Relaxed structures from a DFT study of Ni substituting for Al at the Σ5 (310)[001] symmetric tilt grain boundary in CsCl-type NiAl

They can include metastable forms and reference structures, such as a clean host or a free molecule. Learned potentials proposed many of the starting structures, and made any amorphous part.

A slab (Al83Ni85, net moment 1.8 μB), relaxed in r2SCAN with the first 24 atoms held:
168
Lattice="8.5913 0 0 0 9.056 0 0 0 38.56" pbc="T T F"
Al 1.433 8.987 15.665
Al 4.297 8.987 15.665
Al 7.16 8.987 15.665
Al 1.433 2.622 16.239
Al 4.297 2.622 16.239
Al 7.16 2.622 16.239
Ni 0.001 7.125 16.329
Ni 2.865 7.125 16.329
Ni 5.728 7.125 16.329
Ni 0.001 0.925 17.533
Ni 2.865 0.925 17.533
Ni 5.728 0.925 17.533
Al 1.433 5.325 17.505
Al 4.297 5.325 17.505
Al 7.16 5.325 17.505
Ni 0.001 7.131 18.692
Ni 2.865 7.131 18.692
Ni 5.728 7.131 18.692
Al 1.433 2.632 18.786
Al 4.297 2.632 18.786
Al 7.16 2.632 18.786
Al 1.433 8.985 19.389
Al 4.297 8.985 19.389
Al 7.16 8.985 19.389
Al 7.37 8.85 6.532
Al 4.088 8.85 6.532
Ni 0.027 4.518 6.646
Ni 2.84 4.518 6.646
Ni 5.729 4.539 6.621
Ni 1.434 8.945 6.637
Al 1.434 2.617 7.204
Al 4.3 2.699 7.256
Al 7.159 2.698 7.255
Ni 0.061 7.073 7.421
Ni 2.808 7.073 7.422
Ni 5.729 7.225 7.357
Ni 5.73 0.823 8.062
Ni 2.881 0.928 8.268
Ni 8.578 0.927 8.267
Al 4.311 5.391 8.295
Al 7.148 5.392 8.294
Al 1.434 5.316 8.351
Al 1.434 8.106 9.111
Ni 2.883 3.501 9.201
Ni 5.729 3.521 9.198
Ni 8.576 3.5 9.201
Al 4.3 8.072 9.159
Al 7.159 8.072 9.159
Al 4.327 1.699 10.035
Al 7.133 1.699 10.035
Al 1.434 1.732 10.074
Ni 0.001 6.279 10.124
Ni 2.866 6.279 10.124
Ni 5.729 6.29 10.138
Al 1.434 4.438 10.985
Al 4.301 4.446 10.978
Al 7.158 4.446 10.978
Ni 5.73 8.947 11.007
Ni 0.006 8.964 10.964
Ni 2.862 8.964 10.964
Ni 2.878 2.618 11.865
Ni 5.73 2.606 11.853
Ni 8.581 2.617 11.865
Al 1.434 7.185 11.918
Al 4.291 7.18 11.928
Al 7.167 7.18 11.928
Al 1.433 0.807 12.771
Al 4.293 0.804 12.775
Al 7.165 0.804 12.775
Ni 0.002 5.36 12.787
Ni 2.864 5.359 12.787
Ni 5.729 5.359 12.794
Al 1.433 3.546 13.669
Al 4.3 3.548 13.671
Al 7.159 3.548 13.67
Ni 0.004 8.097 13.773
Ni 2.863 8.097 13.773
Ni 5.729 8.095 13.773
Ni 0.001 1.693 14.534
Ni 2.865 1.693 14.534
Ni 5.729 1.692 14.531
Al 1.433 6.261 14.6
Al 4.296 6.261 14.601
Al 7.162 6.261 14.602
Ni 0.002 4.489 15.511
Ni 2.864 4.489 15.511
Ni 5.729 4.49 15.51
Ni 0.001 4.506 19.499
Ni 2.866 4.506 19.499
Ni 5.729 4.506 19.502
Al 1.433 6.27 20.427
Al 4.297 6.271 20.428
Al 7.161 6.271 20.427
Ni 0.001 1.698 20.487
Ni 2.865 1.698 20.487
Ni 5.729 1.699 20.488
Al 1.434 3.563 21.346
Al 4.297 3.563 21.346
Al 7.161 3.563 21.346
Ni 0.002 8.091 21.275
Ni 2.865 8.091 21.275
Ni 5.729 8.091 21.275
Ni 0.002 5.371 22.235
Ni 2.865 5.371 22.235
Ni 5.73 5.371 22.235
Al 1.433 0.814 22.254
Al 4.297 0.814 22.254
Al 7.161 0.814 22.254
Ni 0.003 2.644 23.149
Ni 2.866 2.644 23.149
Ni 5.73 2.644 23.149
Al 1.434 7.18 23.131
Al 4.298 7.18 23.131
Al 7.162 7.18 23.131
Al 1.434 4.463 24.049
Al 4.298 4.463 24.049
Al 7.162 4.463 24.049
Ni 0.003 8.975 24.059
Ni 2.866 8.975 24.059
Ni 5.73 8.975 24.059
Al 1.435 1.743 24.945
Al 4.299 1.743 24.945
Al 7.162 1.743 24.945
Ni 0.003 6.265 24.962
Ni 2.867 6.265 24.961
Ni 5.73 6.265 24.961
Ni 0.003 3.556 25.851
Ni 2.867 3.556 25.851
Ni 5.731 3.556 25.851
Al 1.435 8.072 25.861
Al 4.299 8.072 25.861
Al 7.163 8.072 25.861
Ni 0.003 0.859 26.746
Ni 2.867 0.859 26.746
Ni 5.731 0.859 26.746
Al 1.435 5.347 26.796
Al 4.299 5.347 26.796
Al 7.163 5.347 26.796
Al 1.436 2.677 27.666
Al 4.3 2.677 27.666
Al 7.163 2.677 27.666
Ni 0.004 7.143 27.661
Ni 2.868 7.143 27.661
Ni 5.731 7.143 27.661
Al 1.436 8.982 28.52
Al 4.3 8.982 28.52
Al 7.163 8.982 28.52
Ni 0.004 4.466 28.676
Ni 2.868 4.466 28.676
Ni 5.731 4.466 28.676
Ni 0.004 1.724 29.398
Ni 2.867 1.724 29.398
Ni 5.731 1.724 29.398
Al 1.436 6.288 29.569
Al 4.3 6.288 29.569
Al 7.163 6.288 29.569
Ni 0.004 8.128 30.229
Ni 2.868 8.128 30.229
Ni 5.731 8.128 30.23
Al 1.436 3.506 30.442
Al 4.3 3.506 30.442
Al 7.163 3.506 30.442
Al 1.436 0.706 31.291
Al 4.3 0.706 31.291
Al 7.164 0.706 31.291
Ni 0.004 2.457 32.029
Ni 2.868 2.457 32.029
Ni 5.732 2.457 32.029

A slab (Al83Ni85, net moment 3.2 μB), relaxed in r2SCAN with the first 24 atoms held:
168
Lattice="8.5913 0 0 0 9.056 0 0 0 38.56" pbc="T T F"
Al 1.433 8.987 15.665
Al 4.297 8.987 15.665
Al 7.16 8.987 15.665
Al 1.433 2.622 16.239
Al 4.297 2.622 16.239
Al 7.16 2.622 16.239
Ni 0.001 7.125 16.329
Ni 2.865 7.125 16.329
Ni 5.728 7.125 16.329
Ni 0.001 0.925 17.533
Ni 2.865 0.925 17.533
Ni 5.728 0.925 17.533
Al 1.433 5.325 17.505
Al 4.297 5.325 17.505
Al 7.16 5.325 17.505
Ni 0.001 7.131 18.692
Ni 2.865 7.131 18.692
Ni 5.728 7.131 18.692
Al 1.433 2.632 18.786
Al 4.297 2.632 18.786
Al 7.16 2.632 18.786
Al 1.433 8.985 19.389
Al 4.297 8.985 19.389
Al 7.16 8.985 19.389
Al 1.434 8.801 6.509
Al 4.293 8.784 6.516
Al 7.167 8.784 6.515
Ni 0.065 4.569 6.696
Ni 2.803 4.569 6.696
Ni 5.729 4.573 6.702
Al 4.285 2.712 7.242
Al 7.174 2.713 7.242
Al 1.434 2.712 7.303
Ni 0.021 7.104 7.396
Ni 2.848 7.105 7.396
Ni 5.73 7.105 7.432
Ni 0.006 0.856 8.136
Ni 2.862 0.856 8.136
Ni 5.73 0.866 8.116
Ni 1.434 5.383 8.442
Al 4.245 5.369 8.369
Al 7.214 5.369 8.368
Ni 2.878 3.474 9.197
Ni 5.73 3.507 9.192
Ni 8.58 3.474 9.198
Al 1.434 7.994 9.165
Al 4.295 8.073 9.17
Al 7.165 8.073 9.17
Al 1.434 1.67 10.018
Al 4.3 1.69 10.014
Al 7.16 1.69 10.014
Ni 2.91 6.303 10.2
Ni 5.729 6.282 10.152
Ni 8.549 6.302 10.2
Al 1.434 4.465 10.912
Al 4.3 4.427 10.987
Al 7.159 4.427 10.987
Ni 0.004 8.953 10.99
Ni 2.863 8.953 10.991
Ni 5.73 8.965 10.998
Ni 0.015 2.603 11.832
Ni 2.854 2.603 11.832
Ni 5.73 2.593 11.841
Al 1.433 7.182 11.947
Al 4.304 7.182 11.951
Al 7.155 7.182 11.95
Al 1.433 0.804 12.776
Al 4.291 0.808 12.775
Al 7.167 0.808 12.775
Ni 0.008 5.345 12.789
Ni 2.859 5.345 12.789
Ni 5.729 5.348 12.799
Al 1.433 3.539 13.652
Al 4.296 3.536 13.66
Al 7.163 3.536 13.66
Ni 0.001 8.101 13.785
Ni 2.867 8.101 13.785
Ni 5.729 8.098 13.778
Ni 0.003 1.696 14.532
Ni 2.863 1.697 14.532
Ni 5.729 1.69 14.531
Al 1.433 6.258 14.603
Al 4.295 6.255 14.604
Al 7.163 6.256 14.604
Ni 0.003 4.483 15.498
Ni 2.863 4.483 15.498
Ni 5.729 4.485 15.503
Ni 0.001 4.507 19.498
Ni 2.866 4.507 19.498
Ni 5.729 4.507 19.499
Al 1.433 6.27 20.427
Al 4.297 6.27 20.427
Al 7.161 6.27 20.427
Ni 0.001 1.698 20.487
Ni 2.865 1.698 20.488
Ni 5.729 1.699 20.487
Al 1.434 3.563 21.345
Al 4.297 3.562 21.345
Al 7.161 3.562 21.345
Ni 0.002 8.09 21.275
Ni 2.865 8.09 21.275
Ni 5.729 8.09 21.275
Ni 0.002 5.371 22.234
Ni 2.866 5.371 22.234
Ni 5.729 5.371 22.235
Al 1.433 0.814 22.254
Al 4.297 0.814 22.254
Al 7.161 0.814 22.254
Ni 0.003 2.644 23.148
Ni 2.866 2.644 23.148
Ni 5.73 2.644 23.149
Al 1.434 7.18 23.13
Al 4.298 7.18 23.13
Al 7.162 7.18 23.13
Al 1.434 4.463 24.048
Al 4.298 4.463 24.048
Al 7.162 4.463 24.048
Ni 0.003 8.974 24.059
Ni 2.866 8.974 24.059
Ni 5.73 8.974 24.059
Al 1.435 1.742 24.945
Al 4.299 1.743 24.945
Al 7.162 1.743 24.945
Ni 0.003 6.264 24.961
Ni 2.867 6.264 24.961
Ni 5.731 6.264 24.961
Ni 0.003 3.556 25.851
Ni 2.867 3.556 25.851
Ni 5.731 3.556 25.85
Al 1.435 8.072 25.861
Al 4.299 8.072 25.861
Al 7.163 8.072 25.861
Ni 0.003 0.859 26.746
Ni 2.867 0.859 26.746
Ni 5.731 0.859 26.746
Al 1.435 5.347 26.795
Al 4.299 5.347 26.795
Al 7.163 5.347 26.795
Al 1.436 2.676 27.666
Al 4.3 2.677 27.666
Al 7.163 2.676 27.666
Ni 0.004 7.143 27.66
Ni 2.868 7.143 27.66
Ni 5.731 7.142 27.66
Al 1.436 8.982 28.519
Al 4.3 8.982 28.519
Al 7.163 8.982 28.519
Ni 0.004 4.466 28.675
Ni 2.868 4.466 28.675
Ni 5.732 4.466 28.675
Ni 0.004 1.724 29.398
Ni 2.868 1.723 29.398
Ni 5.731 1.723 29.398
Al 1.436 6.288 29.568
Al 4.3 6.288 29.568
Al 7.163 6.288 29.568
Ni 0.004 8.128 30.229
Ni 2.868 8.128 30.229
Ni 5.731 8.128 30.229
Al 1.436 3.506 30.441
Al 4.3 3.506 30.441
Al 7.163 3.506 30.441
Al 1.436 0.706 31.291
Al 4.3 0.706 31.291
Al 7.164 0.706 31.291
Ni 0.004 2.457 32.028
Ni 2.868 2.457 32.028
Ni 5.732 2.456 32.028

A slab (Al83Ni85, net moment 1.6 μB), relaxed in r2SCAN with the first 24 atoms held:
168
Lattice="8.5913 0 0 0 9.056 0 0 0 38.56" pbc="T T F"
Al 1.433 8.987 15.665
Al 4.297 8.987 15.665
Al 7.16 8.987 15.665
Al 1.433 2.622 16.239
Al 4.297 2.622 16.239
Al 7.16 2.622 16.239
Ni 0.001 7.125 16.329
Ni 2.865 7.125 16.329
Ni 5.728 7.125 16.329
Ni 0.001 0.925 17.533
Ni 2.865 0.925 17.533
Ni 5.728 0.925 17.533
Al 1.433 5.325 17.505
Al 4.297 5.325 17.505
Al 7.16 5.325 17.505
Ni 0.001 7.131 18.692
Ni 2.865 7.131 18.692
Ni 5.728 7.131 18.692
Al 1.433 2.632 18.786
Al 4.297 2.632 18.786
Al 7.16 2.632 18.786
Al 1.433 8.985 19.389
Al 4.297 8.985 19.389
Al 7.16 8.985 19.389
Al 1.434 8.825 6.5
Al 4.298 8.825 6.5
Al 7.162 8.825 6.5
Ni 0.001 4.574 6.643
Ni 2.865 4.574 6.643
Ni 5.729 4.574 6.643
Al 1.434 2.725 7.248
Al 4.298 2.725 7.248
Al 7.161 2.725 7.248
Ni 0.002 7.136 7.399
Ni 2.866 7.136 7.399
Ni 5.73 7.136 7.399
Ni 0.002 0.877 8.125
Ni 2.866 0.877 8.125
Ni 5.73 0.877 8.125
Al 1.434 5.374 8.338
Al 4.298 5.374 8.339
Al 7.161 5.374 8.339
Ni 0.002 3.506 9.208
Ni 2.866 3.506 9.208
Ni 5.73 3.506 9.209
Al 1.434 8.079 9.167
Al 4.298 8.079 9.167
Al 7.162 8.079 9.167
Al 1.434 1.692 10.019
Al 4.298 1.692 10.019
Al 7.162 1.692 10.019
Ni 0.002 6.283 10.15
Ni 2.865 6.283 10.15
Ni 5.729 6.283 10.15
Al 1.434 4.436 10.986
Al 4.298 4.436 10.986
Al 7.161 4.436 10.986
Ni 0.002 8.957 10.995
Ni 2.865 8.957 10.995
Ni 5.729 8.957 10.995
Ni 0.002 2.599 11.845
Ni 2.866 2.598 11.845
Ni 5.73 2.598 11.844
Al 1.434 7.179 11.937
Al 4.297 7.179 11.937
Al 7.161 7.179 11.937
Al 1.433 0.805 12.777
Al 4.297 0.805 12.777
Al 7.161 0.805 12.777
Ni 0.002 5.354 12.795
Ni 2.865 5.354 12.795
Ni 5.729 5.354 12.795
Al 1.434 3.539 13.663
Al 4.297 3.539 13.663
Al 7.161 3.539 13.663
Ni 0.002 8.096 13.777
Ni 2.866 8.096 13.777
Ni 5.729 8.096 13.777
Ni 0.001 1.692 14.534
Ni 2.865 1.692 14.533
Ni 5.729 1.693 14.532
Al 1.433 6.258 14.604
Al 4.297 6.258 14.604
Al 7.161 6.258 14.605
Ni 0.001 4.485 15.504
Ni 2.865 4.486 15.504
Ni 5.729 4.486 15.503
Ni 0.003 4.505 19.498
Ni 2.864 4.505 19.498
Ni 5.729 4.507 19.501
Al 1.433 6.271 20.425
Al 4.296 6.27 20.426
Al 7.162 6.27 20.426
Ni 0.001 1.698 20.488
Ni 2.865 1.698 20.488
Ni 5.729 1.697 20.491
Al 1.433 3.56 21.347
Al 4.297 3.561 21.346
Al 7.161 3.562 21.346
Ni 0.001 8.091 21.273
Ni 2.866 8.091 21.273
Ni 5.729 8.091 21.274
Ni 0.005 5.371 22.234
Ni 2.863 5.371 22.235
Ni 5.729 5.374 22.229
Al 1.433 0.815 22.256
Al 4.297 0.813 22.257
Al 7.161 0.813 22.257
Al 1.434 7.183 23.127
Al 4.295 7.181 23.129
Al 7.164 7.181 23.129
Ni 0.001 2.646 23.156
Ni 2.867 2.646 23.157
Ni 5.73 2.638 23.151
Al 1.434 4.462 24.05
Al 4.298 4.466 24.04
Al 7.161 4.466 24.04
Ni 0.001 8.974 24.059
Ni 2.867 8.973 24.058
Ni 5.73 8.968 24.069
Al 1.434 1.742 24.95
Ni 5.73 6.271 24.946
Al 4.295 1.734 24.951
Al 7.164 1.734 24.951
Ni 0.014 6.264 24.962
Ni 2.854 6.264 24.962
Ni 5.73 3.549 25.823
Ni 2.87 3.564 25.846
Ni 8.589 3.564 25.846
Al 1.434 8.076 25.856
Al 4.297 8.065 25.874
Al 7.164 8.065 25.874
Ni 2.861 0.85 26.758
Ni 5.73 0.845 26.762
Ni 0.008 0.851 26.757
Al 1.435 5.353 26.835
Al 4.314 5.357 26.769
Al 7.146 5.357 26.768
Al 1.435 2.679 27.652
Al 4.312 2.663 27.652
Al 7.148 2.663 27.652
Ni 0.004 7.146 27.655
Ni 2.865 7.148 27.653
Ni 5.731 7.138 27.7
Al 1.434 8.957 28.527
Al 4.282 8.982 28.54
Al 7.179 8.982 28.54
Ni 2.939 4.432 28.584
Ni 8.521 4.432 28.583
Ni 5.73 4.495 28.662
Ni 5.73 1.711 29.405
Ni 0.027 1.757 29.399
Ni 2.842 1.757 29.399
Ni 1.435 6.2 29.475
Al 4.214 6.271 29.562
Al 7.247 6.271 29.564
Ni 0.042 8.107 30.238
Ni 2.825 8.106 30.237
Ni 5.731 8.102 30.225
Al 4.304 3.517 30.41
Al 7.155 3.516 30.41
Al 1.434 3.743 30.391
Al 1.435 0.709 31.274
Al 4.271 0.703 31.271
Al 7.189 0.703 31.273
Ni 0.068 2.506 31.947
Ni 2.802 2.506 31.947
Ni 5.729 2.446 31.984

A slab (Al83Ni85, net moment 1.8 μB), relaxed in r2SCAN with the first 24 atoms held:
168
Lattice="8.5913 0 0 0 9.056 0 0 0 38.56" pbc="T T F"
Al 1.433 8.987 15.665
Al 4.297 8.987 15.665
Al 7.16 8.987 15.665
Al 1.433 2.622 16.239
Al 4.297 2.622 16.239
Al 7.16 2.622 16.239
Ni 0.001 7.125 16.329
Ni 2.865 7.125 16.329
Ni 5.728 7.125 16.329
Ni 0.001 0.925 17.533
Ni 2.865 0.925 17.533
Ni 5.728 0.925 17.533
Al 1.433 5.325 17.505
Al 4.297 5.325 17.505
Al 7.16 5.325 17.505
Ni 0.001 7.131 18.692
Ni 2.865 7.131 18.692
Ni 5.728 7.131 18.692
Al 1.433 2.632 18.786
Al 4.297 2.632 18.786
Al 7.16 2.632 18.786
Al 1.433 8.985 19.389
Al 4.297 8.985 19.389
Al 7.16 8.985 19.389
Al 1.434 8.826 6.5
Al 4.298 8.826 6.5
Al 7.162 8.826 6.5
Ni 0.001 4.575 6.643
Ni 2.865 4.575 6.643
Ni 5.729 4.575 6.643
Al 1.433 2.725 7.248
Al 4.297 2.725 7.248
Al 7.161 2.725 7.248
Ni 0.002 7.136 7.399
Ni 2.866 7.136 7.399
Ni 5.729 7.136 7.399
Ni 0.002 0.878 8.125
Ni 2.866 0.878 8.125
Ni 5.729 0.878 8.125
Al 1.434 5.374 8.338
Al 4.297 5.374 8.339
Al 7.161 5.374 8.339
Ni 0.002 3.506 9.209
Ni 2.866 3.506 9.209
Ni 5.729 3.506 9.209
Al 1.434 8.079 9.167
Al 4.298 8.079 9.167
Al 7.162 8.079 9.167
Al 1.434 1.692 10.019
Al 4.298 1.692 10.019
Al 7.162 1.692 10.019
Ni 0.002 6.284 10.15
Ni 2.865 6.284 10.15
Ni 5.729 6.283 10.15
Al 1.434 4.437 10.986
Al 4.297 4.437 10.986
Al 7.161 4.437 10.986
Ni 0.002 8.957 10.995
Ni 2.865 8.957 10.995
Ni 5.729 8.957 10.995
Ni 0.002 2.599 11.845
Ni 2.866 2.599 11.845
Ni 5.729 2.599 11.845
Al 1.433 7.18 11.937
Al 4.297 7.179 11.937
Al 7.161 7.18 11.937
Al 1.433 0.805 12.777
Al 4.297 0.805 12.777
Al 7.161 0.805 12.777
Ni 0.002 5.354 12.795
Ni 2.865 5.354 12.795
Ni 5.729 5.354 12.795
Al 1.433 3.539 13.664
Al 4.297 3.539 13.663
Al 7.161 3.539 13.663
Ni 0.002 8.096 13.777
Ni 2.866 8.096 13.777
Ni 5.729 8.096 13.777
Ni 0.001 1.693 14.533
Ni 2.865 1.693 14.533
Ni 5.729 1.693 14.532
Al 1.433 6.258 14.605
Al 4.297 6.258 14.604
Al 7.161 6.258 14.605
Ni 0.001 4.486 15.505
Ni 2.865 4.486 15.505
Ni 5.729 4.486 15.504
Ni 0.002 4.506 19.5
Ni 2.865 4.506 19.5
Ni 5.729 4.506 19.501
Al 1.433 6.27 20.426
Al 4.297 6.27 20.427
Al 7.161 6.27 20.426
Ni 0 1.699 20.487
Ni 2.866 1.698 20.487
Ni 5.729 1.699 20.488
Al 1.434 3.561 21.346
Al 4.298 3.562 21.346
Al 7.161 3.562 21.346
Ni 0.002 8.091 21.273
Ni 2.865 8.091 21.273
Ni 5.729 8.091 21.273
Ni 0.003 5.37 22.235
Ni 2.865 5.37 22.235
Ni 5.73 5.37 22.234
Al 1.434 0.815 22.253
Al 4.297 0.814 22.254
Al 7.161 0.814 22.254
Ni 0.001 2.642 23.149
Ni 2.868 2.642 23.15
Al 1.434 7.181 23.127
Al 4.298 7.181 23.127
Al 7.162 7.181 23.127
Ni 5.73 2.641 23.152
Al 1.435 4.46 24.048
Al 4.299 4.462 24.046
Al 7.161 4.461 24.047
Ni 0.004 8.974 24.057
Ni 2.865 8.974 24.057
Ni 5.73 8.974 24.058
Al 1.435 1.742 24.946
Al 4.299 1.739 24.95
Al 7.162 1.739 24.95
Ni 0.002 6.266 24.953
Ni 2.867 6.266 24.953
Ni 5.731 6.264 24.952
Ni 0 3.555 25.849
Ni 2.87 3.555 25.849
Ni 5.731 3.556 25.853
Al 1.435 8.072 25.863
Al 4.299 8.072 25.86
Al 7.163 8.073 25.859
Ni 0.008 0.856 26.753
Ni 2.863 0.856 26.752
Ni 5.731 0.853 26.752
Al 1.435 5.348 26.784
Al 4.299 5.349 26.789
Al 7.163 5.349 26.789
Al 1.436 2.677 27.656
Al 4.305 2.669 27.67
Al 7.158 2.669 27.67
Ni 0.004 7.141 27.653
Ni 2.867 7.141 27.653
Ni 5.731 7.143 27.658
Al 1.436 8.995 28.538
Al 4.297 8.976 28.52
Al 7.166 8.976 28.52
Ni 0.003 4.463 28.664
Ni 2.868 4.463 28.663
Ni 5.731 4.476 28.669
Ni 2.883 1.738 29.401
Ni 5.731 1.711 29.425
Ni 8.58 1.739 29.401
Al 1.436 6.272 29.541
Al 4.297 6.296 29.562
Al 7.166 6.296 29.562
Ni 0.024 8.108 30.219
Ni 2.847 8.108 30.219
Ni 5.732 8.14 30.241
Al 1.436 3.491 30.421
Al 4.311 3.525 30.436
Al 7.151 3.525 30.436
Ni 1.436 0.804 31.12
Al 4.226 0.68 31.286
Al 7.237 0.681 31.285
Ni 5.731 2.399 31.996
Ni 2.894 2.484 31.988
Ni 8.569 2.485 31.989

A slab (Al83Ni85, net moment 1.5 μB), relaxed in r2SCAN with the first 24 atoms held:
168
Lattice="8.5913 0 0 0 9.056 0 0 0 38.56" pbc="T T F"
Al 1.433 8.987 15.665
Al 4.297 8.987 15.665
Al 7.16 8.987 15.665
Al 1.433 2.622 16.239
Al 4.297 2.622 16.239
Al 7.16 2.622 16.239
Ni 0.001 7.125 16.329
Ni 2.865 7.125 16.329
Ni 5.728 7.125 16.329
Ni 0.001 0.925 17.533
Ni 2.865 0.925 17.533
Ni 5.728 0.925 17.533
Al 1.433 5.325 17.505
Al 4.297 5.325 17.505
Al 7.16 5.325 17.505
Ni 0.001 7.131 18.692
Ni 2.865 7.131 18.692
Ni 5.728 7.131 18.692
Al 1.433 2.632 18.786
Al 4.297 2.632 18.786
Al 7.16 2.632 18.786
Al 1.433 8.985 19.389
Al 4.297 8.985 19.389
Al 7.16 8.985 19.389
Al 1.434 8.825 6.5
Al 4.298 8.825 6.5
Al 7.162 8.825 6.5
Ni 0.001 4.574 6.644
Ni 2.865 4.574 6.644
Ni 5.729 4.574 6.644
Al 1.434 2.724 7.249
Al 4.297 2.724 7.249
Al 7.161 2.724 7.249
Ni 0.002 7.135 7.399
Ni 2.866 7.135 7.399
Ni 5.73 7.135 7.399
Ni 0.002 0.877 8.126
Ni 2.866 0.877 8.125
Ni 5.729 0.877 8.126
Al 1.434 5.374 8.339
Al 4.298 5.374 8.339
Al 7.161 5.374 8.339
Ni 0.002 3.506 9.209
Ni 2.866 3.506 9.209
Ni 5.73 3.506 9.209
Al 1.434 8.079 9.167
Al 4.298 8.079 9.167
Al 7.162 8.079 9.167
Al 1.434 1.692 10.019
Al 4.298 1.692 10.019
Al 7.162 1.692 10.019
Ni 0.002 6.283 10.15
Ni 2.865 6.283 10.15
Ni 5.729 6.283 10.15
Al 1.434 4.436 10.986
Al 4.298 4.436 10.986
Al 7.161 4.436 10.986
Ni 0.002 8.957 10.995
Ni 2.866 8.957 10.995
Ni 5.729 8.957 10.995
Ni 0.002 2.598 11.845
Ni 2.866 2.598 11.845
Ni 5.73 2.598 11.845
Al 1.434 7.179 11.937
Al 4.297 7.179 11.937
Al 7.161 7.179 11.937
Al 1.433 0.805 12.777
Al 4.297 0.805 12.777
Al 7.161 0.804 12.777
Ni 0.002 5.354 12.795
Ni 2.865 5.354 12.795
Ni 5.729 5.354 12.796
Al 1.434 3.539 13.663
Al 4.297 3.539 13.663
Al 7.161 3.539 13.664
Ni 0.002 8.096 13.777
Ni 2.866 8.096 13.777
Ni 5.729 8.096 13.777
Ni 0.001 1.692 14.533
Ni 2.865 1.692 14.533
Ni 5.729 1.693 14.532
Al 1.433 6.258 14.605
Al 4.297 6.258 14.604
Al 7.161 6.258 14.605
Ni 0.002 4.486 15.504
Ni 2.865 4.485 15.504
Ni 5.729 4.486 15.505
Ni 0.001 4.505 19.5
Ni 2.866 4.505 19.5
Ni 5.729 4.505 19.503
Al 1.433 6.269 20.426
Al 4.297 6.27 20.427
Al 7.16 6.27 20.427
Ni 0.001 1.698 20.488
Ni 2.865 1.698 20.488
Ni 5.729 1.699 20.491
Al 1.433 3.561 21.348
Al 4.297 3.561 21.349
Al 7.161 3.561 21.348
Ni 0.002 8.091 21.271
Ni 2.864 8.091 21.271
Ni 5.729 8.092 21.273
Ni 0.002 5.37 22.233
Ni 2.865 5.37 22.233
Ni 5.729 5.372 22.237
Al 1.433 0.815 22.256
Al 4.296 0.813 22.257
Al 7.162 0.813 22.257
Al 1.434 7.182 23.125
Al 4.296 7.184 23.125
Al 7.163 7.184 23.126
Ni 0.002 2.642 23.156
Ni 2.866 2.642 23.156
Ni 5.73 2.638 23.155
Al 1.434 4.462 24.049
Al 4.297 4.462 24.046
Al 7.163 4.462 24.046
Ni 0.007 8.974 24.061
Ni 2.861 8.974 24.061
Ni 5.73 8.972 24.062
Al 1.434 1.744 24.957
Al 4.294 1.734 24.954
Al 7.166 1.734 24.954
Ni 0.002 6.271 24.951
Ni 2.866 6.272 24.95
Ni 5.73 6.275 24.95
Ni 5.73 3.542 25.836
Ni 0.001 3.556 25.854
Ni 2.869 3.555 25.854
Al 1.434 8.069 25.867
Al 4.288 8.078 25.866
Al 7.173 8.078 25.866
Ni 5.731 0.85 26.761
Ni 0.021 0.861 26.768
Ni 2.848 0.861 26.768
Al 1.435 5.35 26.78
Al 4.317 5.354 26.769
Al 7.144 5.354 26.769
Ni 5.731 7.17 27.648
Al 1.435 2.709 27.706
Al 4.303 2.656 27.665
Al 7.158 2.656 27.664
Ni 0.009 7.125 27.675
Ni 2.861 7.125 27.674
Al 1.435 8.947 28.526
Al 4.287 8.989 28.536
Al 7.175 8.989 28.536
Ni 2.94 4.487 28.571
Ni 8.521 4.487 28.572
Ni 5.73 4.449 28.674
Ni 0.035 1.708 29.424
Ni 2.834 1.708 29.424
Ni 5.731 1.738 29.437
Al 4.317 6.283 29.543
Al 7.144 6.283 29.543
Al 1.435 6.143 29.631
Ni 0.016 8.062 30.227
Ni 2.853 8.063 30.227
Ni 5.73 8.132 30.236
Ni 1.436 3.572 30.284
Al 4.204 3.531 30.399
Al 7.256 3.532 30.398
Al 1.434 0.614 31.29
Al 4.269 0.689 31.292
Al 7.192 0.688 31.293
Ni 0.087 2.433 31.922
Ni 2.782 2.432 31.922
Ni 5.731 2.476 31.928
